Relaxed surfaces of LaNi3CuZn (P2/m)

Miller indices refer to the conventional cell with roughly a = 5.0 Å, b = 4.1 Å, c = 5.1 Å, beta = 119.5°. A slab's termination, or an adsorbate's site, needn't be the most stable one. Unless it was free, the lattice is the bulk crystal's, which may come from another functional.

A (001) slab (2 Cu, 2 La, 6 Ni and 2 Zn atoms), relaxed in RPBE with the first 6 atoms held:
12
Lattice="4.1334 0 0 0 5.0845 0 0 0 23.1112" pbc="T T F"
Cu 2.067 2.578 6.649
La 0 0.052 6.677
Ni 0 2.531 8.065
Ni 2.067 1.288 8.819
Zn 2.067 3.83 8.819
Ni 0 0.086 9.543
Cu 2.067 0.036 11.114
La 0 2.573 11.123
Ni 0 0.017 12.836
Ni 2.067 3.796 13.191
Zn 2.067 1.264 13.53
Ni 0 2.668 13.713

A (001) slab (2 Cu, 2 La, 6 Ni and 2 Zn atoms), relaxed in RPBE with the first 6 atoms held:
12
Lattice="4.1334 0 0 0 5.0845 0 0 0 23.1112" pbc="T T F"
Ni 0 2.665 6.95
Zn 2.067 1.261 7.115
Ni 2.067 3.794 7.458
Ni 0 0.015 7.812
Cu 2.067 0.034 9.543
La 0 2.576 9.543
Ni 0 0.09 11.192
Zn 2.067 3.849 11.803
Ni 2.067 1.264 11.886
Ni 0 2.542 12.551
La 0 0.053 13.993
Cu 2.067 2.607 13.994

A (001) slab with N added as an adsorbate (4 Cu, 4 La, 1 N, 12 Ni and 4 Zn atoms), relaxed in RPBE with the first 12 atoms held:
25
Lattice="4.1334 5.0845 0 -4.1334 5.0845 0 0 0 23.1112" pbc="T T F"
Ni 0 2.665 6.95
Ni 0 7.749 6.95
Zn -2.067 6.345 7.115
Zn 2.067 6.345 7.115
Ni -2.067 3.794 7.458
Ni 2.067 3.794 7.458
Ni 0 0.015 7.812
Ni 0 5.099 7.812
La 0 2.576 9.543
Cu -2.067 5.118 9.543
Cu 2.067 5.118 9.543
La 0 7.661 9.543
Ni 0.003 0.102 11.206
Ni -0.003 5.186 11.206
Zn 2.067 3.848 11.774
Zn -2.067 3.868 11.82
Ni 2.067 6.363 11.806
Ni -2.067 6.362 11.874
Ni -0.023 2.432 12.457
Ni 0.023 7.517 12.457
Cu -2.067 2.585 13.932
Cu 2.067 2.64 13.935
La 0.103 5.042 14.268
La 4.03 5.042 14.268
N 2.067 4.3 14.917

A (001) slab with N added as an adsorbate (4 Cu, 4 La, 1 N, 12 Ni and 4 Zn atoms), relaxed in RPBE with the first 12 atoms held:
25
Lattice="4.1334 5.0845 0 -4.1334 5.0845 0 0 0 23.1112" pbc="T T F"
Ni 0 2.665 6.95
Ni 0 7.749 6.95
Zn -2.067 6.345 7.115
Zn 2.067 6.345 7.115
Ni -2.067 3.794 7.458
Ni 2.067 3.794 7.458
Ni 0 0.015 7.812
Ni 0 5.099 7.812
La 0 2.576 9.543
Cu -2.067 5.118 9.543
Cu 2.067 5.118 9.543
La 0 7.661 9.543
Ni -0.005 0.099 11.206
Ni 0.006 5.184 11.205
Ni -2.067 6.414 11.689
Zn -2.067 3.885 11.82
Ni 2.067 6.373 11.774
Zn 2.067 3.871 11.915
Ni -0.022 2.5 12.44
Ni 0.022 7.584 12.44
Cu -2.066 7.422 13.93
Cu 2.067 7.499 13.914
La -4.027 5.075 14.282
La -0.106 5.075 14.282
N -2.066 5.769 14.958
